Relaxed structures: Pca21 Bi2MoO6(110) on F-43m BeTe(100)

1 cell of Bi2MoO6(110) on 6 of BeTe(100), with [001] along [001]; the film is strained by +3.1% and −0.9% in the plane and +0.2% along its normal. The learned potential PET-MAD placed the film on the substrate, for up to three pairs of terminations. DFT then relaxed up to 6 Å on each side of the interface, with the rest of the substrate held and the rest of the film rigid, and the same atoms of each slab alone.

The interface (Be42Bi32Mo16O96Te42), relaxed in r2SCAN+rVV10:
228
Lattice="3.9915 3.9915 0 -11.9745 11.9745 0 0 0 56" pbc="T T F"
Te -1.99 3.984 6.646
Te -5.982 7.976 6.646
Te -9.973 11.967 6.646
Be -3.439 3.992 8.404
Be -0.546 3.994 8.411
Be -7.43 7.983 8.404
Be -4.538 7.985 8.411
Be -11.422 11.975 8.404
Be -8.529 11.977 8.411
Te 0 1.996 9.657
Te -3.992 5.988 9.657
Te 0.001 5.991 9.659
Te -7.983 9.979 9.657
Te -3.99 9.982 9.659
Te -7.981 13.974 9.659
Be 1.996 2.022 11.081
Be -1.996 6.014 11.081
Be 1.996 5.963 11.082
Be -5.987 10.005 11.081
Be -1.996 9.955 11.082
Be -5.987 13.946 11.082
Te -1.996 3.991 12.484
Te 1.996 3.991 12.484
Te -5.987 7.983 12.484
Te -1.996 7.983 12.484
Te -9.979 11.975 12.484
Te -5.987 11.975 12.484
Be 0 0 13.895
Be -3.991 3.991 13.895
Be 0 3.991 13.895
Be -7.983 7.983 13.895
Be -3.992 7.983 13.895
Be -7.983 11.975 13.895
Te 0 1.996 15.307
Te -3.992 5.987 15.307
Te 0 5.987 15.307
Te -7.983 9.979 15.307
Te -3.991 9.979 15.307
Te -7.983 13.97 15.307
Be -1.996 1.996 16.718
Be 1.996 1.996 16.718
Be -5.987 5.987 16.718
Be -1.996 5.987 16.718
Be -9.979 9.979 16.718
Be -5.987 9.979 16.718
Te -1.996 3.991 18.129
Te 1.996 3.991 18.129
Te -5.987 7.983 18.129
Te -1.996 7.983 18.129
Te -9.979 11.975 18.129
Te -5.987 11.975 18.129
Be 0 0 19.54
Be -3.991 3.991 19.54
Be 0 3.991 19.54
Be -7.983 7.983 19.54
Be -3.992 7.983 19.54
Be -7.983 11.975 19.54
Te -0.012 2.003 20.928
Te -0.015 5.991 20.936
Te -7.978 13.965 20.912
Te -3.999 5.992 20.985
Te -7.965 9.961 20.955
Te -3.983 9.975 20.96
Be 2.011 2.011 22.29
Be 1.966 5.997 22.325
Be -6.004 13.943 22.313
Be -1.97 5.987 22.381
Be -5.955 9.946 22.377
Be -2.025 9.98 22.409
Te 1.994 3.997 23.722
Te -9.995 11.975 23.657
Te -1.989 3.968 23.792
Te -1.987 7.977 23.837
Te -5.995 11.954 23.78
Te -5.975 7.985 23.887
Be 0.007 0.465 24.962
Be 0.035 3.403 24.997
Be -8.051 11.524 24.974
Be -3.964 4.485 25.111
Be -8.013 8.534 25.078
Be -3.947 7.417 25.167
Te 0.304 1.904 26.682
Te -8.467 10.088 26.709
Te -3.867 5.913 26.882
O -6.775 7.69 28.638
O 1.917 3.67 28.965
O -3.407 8.967 28.99
Bi -0.608 4.424 29.32
Bi -6.403 10.03 29.304
O -11.303 11.852 29.432
O -1.32 2.224 29.827
Mo -2.841 10.369 29.837
O -0.678 6.536 29.941
Mo 3.114 4.441 29.97
O -8.374 10.221 30.013
O -2.597 4.636 30.071
O -6.57 12.137 30.061
O -5.349 5.876 30.699
Bi -8.679 12.368 30.668
Bi -2.79 6.692 30.871
O -6.006 8.589 30.993
O -4.196 10.675 31.012
O 0.165 4.41 31.335
O 0.747 1.652 31.439
Bi 0.767 7.039 31.46
O 2.714 3.764 31.603
Bi -5.293 12.863 31.673
O -9.282 11.253 32.412
O -7.423 13.279 32.403
Mo 0.771 3.03 32.486
O -1.238 7.287 32.462
O -6.289 10.768 32.542
O -3.244 5.308 32.588
O -3.673 8.499 32.605
Mo -5.346 9.224 32.555
Bi -1.495 9.26 33.342
O -0.692 2.798 33.446
Bi -7.647 15.246 33.517
O 2.073 2.468 33.639
O -6.216 8.218 33.698
O 1.136 4.917 33.979
Bi -7.939 11.555 34.135
O -8.656 9.231 34.222
O -4.412 10.415 34.226
Bi -1.921 5.598 34.362
O -2.819 3.48 34.886
O -1.856 7.932 35.078
O -9.878 11.835 35.091
Mo 2.014 5.852 35.181
O -3.892 5.965 35.194
Mo -3.97 11.832 35.192
O -7.91 13.861 35.204
O -0.4 0.914 35.319
Bi 1.827 1.866 35.921
O -6.479 7.12 36.037
Bi -4.187 7.953 36.144
O -7.022 9.698 36.158
O -0.609 3.32 36.328
O -5.107 11.789 36.544
O 1.299 5.409 36.741
Bi -0.469 8.214 36.736
O -1.282 5.942 36.864
Bi -6.56 14.227 36.959
O -7.49 12.006 37.572
Mo -0.57 4.451 37.692
O -2.45 8.51 37.688
Mo -6.556 10.425 37.706
O -10.508 12.479 37.675
O -4.472 6.55 37.799
O -8.549 14.506 37.795
O -4.928 9.583 37.971
Bi -2.742 10.51 38.524
O -1.958 3.925 38.638
O 0.802 3.71 38.682
Bi 3.134 4.538 38.754
O -7.516 9.503 38.86
O -0.12 6.076 39.248
Bi -9.11 12.777 39.327
O -9.909 10.447 39.392
O -5.679 11.65 39.441
Bi -3.136 6.894 39.545
O -4.048 4.709 40.081
O 0.867 1.09 40.286
O -3.086 9.162 40.273
O 2.835 3.116 40.399
Mo 0.785 7.082 40.377
O -5.121 7.195 40.389
Mo -5.199 13.061 40.387
O -1.63 2.143 40.514
Bi 0.597 3.095 41.116
O -7.709 8.349 41.233
Bi -5.416 9.182 41.339
O -8.252 10.927 41.353
O -1.839 4.55 41.523
O -6.337 13.019 41.739
O 0.07 6.639 41.936
Bi -1.698 9.444 41.932
O -2.512 7.172 42.059
Bi -7.79 15.456 42.154
O -8.72 13.236 42.767
O 0.237 1.734 42.87
Mo -1.799 5.68 42.887
O -3.679 9.739 42.883
Mo -7.786 11.655 42.901
O 2.196 3.761 42.991
O -5.702 7.779 42.995
O -6.158 10.812 43.166
Bi -3.971 11.739 43.72
O -3.187 5.155 43.834
O -0.427 4.939 43.877
Bi 1.93 5.704 43.955
O -8.705 10.784 44.124
O -1.403 7.371 44.43
O -11.167 11.713 44.435
Bi 1.619 1.997 44.557
O -6.818 12.942 44.609
Bi -4.35 8.18 44.745
O -2.822 3.329 45.506
O -5.153 5.931 45.453
Mo -0.372 8.281 45.522
O -4.312 10.385 45.478
O -6.331 8.423 45.612
Mo -6.58 14.402 45.568
O -0.338 2.197 45.659
O 1.623 4.339 45.674
Bi -0.764 4.29 46.392
O -9.781 12.323 46.436
Bi -6.606 10.418 46.641
O -7.932 14.372 46.648
O -9.197 9.773 46.731
O -2.913 5.515 46.852
O -0.906 7.612 47.141
Bi -2.951 10.843 47.22
O -3.692 8.304 47.335
Bi 2.695 4.889 47.451
O -1.61 3.027 47.971
O -4.999 11.06 48.02
Mo -3.254 6.753 48.122
Mo -9.193 12.777 48.092
O 0.568 5.115 48.181
O -7.086 8.966 48.151
O -7.433 12.306 48.333
O 2.21 2.377 48.561
Bi -5.223 13.062 48.749
Bi 0.345 7.087 48.837
O -4.69 6.154 48.878
O -10.037 11.633 49.089
O -1.989 6.712 49.365
